Relaxed structures: I-42m Cu2ZnGeSe4(001) on Pm-3m BaSnO3(100)

1 cell of Cu2ZnGeSe4(001) on 2 of BaSnO3(100), with [100] along [011]; the film is strained by +4.9% and +4.9% in the plane and −6.4% along its normal. The learned potential PET-MAD placed the film on the substrate, for up to three pairs of terminations. DFT then relaxed up to 6 Å on each side of the interface, with the rest of the substrate held and the rest of the film rigid, and the same atoms of each slab alone.

The interface (10 Ba, 8 Cu, 4 Ge, 30 O, 16 Se, 10 Sn and 4 Zn atoms), relaxed in r2SCAN+rVV10:
82
Lattice="4.1233 4.1233 0 -4.1233 4.1233 0 0 0 53.76" pbc="T T F"
O 2.059 2.06 6.892
O 2.059 6.183 6.892
Ba -4.122 4.122 7.017
Ba 0.001 4.122 7.017
Sn -2.063 6.183 8.931
Sn 2.061 6.183 8.931
O 0 2.06 8.953
O -2.061 4.122 8.953
O 2.062 4.122 8.953
O 0 6.183 8.953
O -2.063 2.062 11.002
O 2.061 2.062 11.002
Ba -0.003 4.12 11.031
Ba 4.121 4.12 11.031
Sn -2.062 2.062 13.066
O 0 2.062 13.066
Sn 2.062 2.062 13.066
O -2.062 4.123 13.066
O 2.062 4.123 13.066
O 0 6.185 13.066
Ba 0 0 15.127
O -2.062 2.062 15.127
O 2.062 2.062 15.127
Ba 0 4.123 15.127
Sn -2.062 2.062 17.189
O 0 2.062 17.189
Sn 2.062 2.062 17.189
O -2.062 4.123 17.189
O 2.062 4.123 17.189
O 0 6.185 17.189
Ba 0 0 19.25
O -2.062 2.062 19.25
O 2.062 2.062 19.25
Ba 0 4.123 19.25
Sn -2.063 2.069 21.308
O -0.002 2.072 21.294
Sn 2.057 2.075 21.304
O -2.064 4.134 21.345
O 2.059 4.133 21.276
O -0.003 6.195 21.32
Ba -0.02 0.02 23.393
O 2.03 2.154 23.364
Ba 0.009 4.141 23.395
O 2.083 6.133 23.366
O -2.067 4.143 25.27
O -0.016 6.227 25.344
Sn -2.073 2.142 25.399
O 0.002 2.091 25.439
Sn -2.065 6.15 25.383
O 2.045 4.193 25.505
Cu 2.079 3.747 27.398
Se 2.083 5.97 28.314
Se -1.961 5.81 28.393
Zn 0.054 1.961 29.697
Ge 0.068 6.052 29.679
Se 0.074 4.056 31.08
Se 0.06 8.059 31.064
Cu -2.002 3.985 32.296
Cu 2.134 3.982 32.31
Se -2.048 6.046 33.541
Se 2.184 6.049 33.54
Ge 0.068 1.922 34.912
Zn 0.068 6.042 34.914
Se 0.069 3.928 36.284
Se 0.066 8.16 36.282
Cu -1.997 3.985 37.517
Cu 2.129 3.986 37.517
Se -1.94 6.049 38.75
Se 2.076 6.046 38.752
Zn 0.068 1.918 40.124
Ge 0.068 6.045 40.122
Se 0.066 4.037 41.493
Se 0.069 8.052 41.495
Cu -1.995 3.986 42.728
Cu 2.127 3.985 42.728
Se -2.049 6.042 43.967
Se 2.182 6.054 43.961
Ge 0.063 1.922 45.347
Zn 0.07 6.045 45.402
Se 0.238 3.891 46.757
Se 4.028 4.077 46.757
Cu -1.99 3.981 46.87

The strained slab of I-42m Cu2ZnGeSe4(001) alone (8 Cu, 4 Ge, 16 Se and 4 Zn atoms), relaxed in r2SCAN+rVV10:
32
Lattice="4.1233 4.1233 0 -4.1233 4.1233 0 0 0 32" pbc="T T F"
Cu 2.092 4.053 6.617
Se -2.117 2.16 6.754
Se -1.946 5.946 6.754
Zn 0.031 1.99 8.124
Ge 0.031 6.113 8.162
Se 0.039 4.108 9.553
Se 0.029 8.117 9.553
Cu 2.096 4.05 10.788
Cu -2.027 4.051 10.783
Se -1.974 1.99 12.025
Se -2.082 6.111 12.027
Ge 0.033 1.986 13.397
Zn 0.033 6.106 13.399
Se 0.035 3.993 14.77
Se -4.091 4.101 14.768
Cu -2.031 4.049 16.003
Cu 2.094 4.05 16.003
Se -1.974 6.113 17.236
Se 2.041 6.111 17.238
Zn 0.033 1.983 18.61
Ge 0.033 6.109 18.608
Se 0.032 4.101 19.978
Se 0.035 8.116 19.98
Cu 2.092 4.049 21.213
Cu -2.029 4.05 21.213
Se -1.975 1.995 22.447
Se -2.083 6.106 22.452
Ge 0.028 1.987 23.832
Zn 0.035 6.109 23.887
Se 0.203 3.955 25.242
Se 3.994 4.142 25.242
Cu -2.025 4.045 25.356

The interface (10 Ba, 8 Cu, 4 Ge, 30 O, 16 Se, 10 Sn and 4 Zn atoms), relaxed in r2SCAN+rVV10:
82
Lattice="4.1233 4.1233 0 -4.1233 4.1233 0 0 0 53.76" pbc="T T F"
O -0.001 2.059 6.861
Sn 2.06 2.06 6.88
O -2.059 4.122 6.861
O 2.064 4.122 6.861
O -0.001 6.182 6.861
Sn 2.06 6.184 6.88
Ba -0.002 4.12 8.852
O -2.062 6.184 8.906
O 2.062 6.184 8.906
Ba -0.002 8.243 8.852
O 0.001 2.061 10.962
O -2.059 4.122 10.963
O 2.064 4.122 10.963
Sn -2.061 6.183 10.968
O 0.001 6.184 10.962
Sn 2.062 6.183 10.968
Ba 0 0 13.023
O -2.062 2.062 13.023
O 2.062 2.062 13.023
Ba 0 4.123 13.023
Sn -2.062 2.062 15.084
O 0 2.062 15.084
Sn 2.062 2.062 15.084
O -2.062 4.123 15.084
O 2.062 4.123 15.084
O 0 6.185 15.084
Ba 0 0 17.146
O -2.062 2.062 17.146
O 2.062 2.062 17.146
Ba 0 4.123 17.146
Sn -2.062 2.062 19.207
O 0 2.062 19.207
Sn 2.062 2.062 19.207
O -2.062 4.123 19.207
O 2.062 4.123 19.207
O 0 6.185 19.207
O 2.06 2.063 21.279
Ba -0.001 4.123 21.252
Ba 4.122 4.123 21.255
O 2.062 6.183 21.254
O -0.019 2.055 23.333
Sn 2.06 2.061 23.348
O -2.053 4.106 23.317
O 2.048 4.138 23.324
O 0.015 6.19 23.33
Sn 2.059 6.184 23.32
Ba -0.01 4.124 25.291
Ba 4.118 4.123 25.317
O -2.058 6.177 25.341
O -2.062 2.065 25.416
Cu 2.043 6.176 27.347
Se 2.105 4.044 28.335
Se -2.171 4.182 28.338
Zn -0.032 4.112 29.699
Ge 4.09 4.111 29.727
Se -0.035 2.002 31.093
Se -0.037 6.22 31.093
Cu 2.025 2.05 32.323
Cu 2.026 6.172 32.322
Se -2.043 4.113 33.562
Se 1.972 4.11 33.564
Ge -0.036 4.109 34.934
Zn 4.088 4.105 34.936
Se -0.037 2.1 36.304
Se -0.034 6.115 36.307
Cu 2.023 2.049 37.54
Cu 2.025 6.173 37.54
Se -2.151 4.11 38.774
Se 2.08 4.113 38.773
Zn -0.036 4.105 40.147
Ge 4.087 4.109 40.145
Se -0.034 1.992 41.517
Se -0.037 6.224 41.515
Cu 2.025 2.05 42.75
Cu 2.023 6.172 42.75
Se -2.045 4.118 43.984
Se 1.971 4.106 43.989
Ge -0.041 4.109 45.369
Zn 4.09 4.109 45.425
Se -0.199 2.141 46.779
Se 0.134 6.078 46.779
Cu 2.03 2.045 46.893
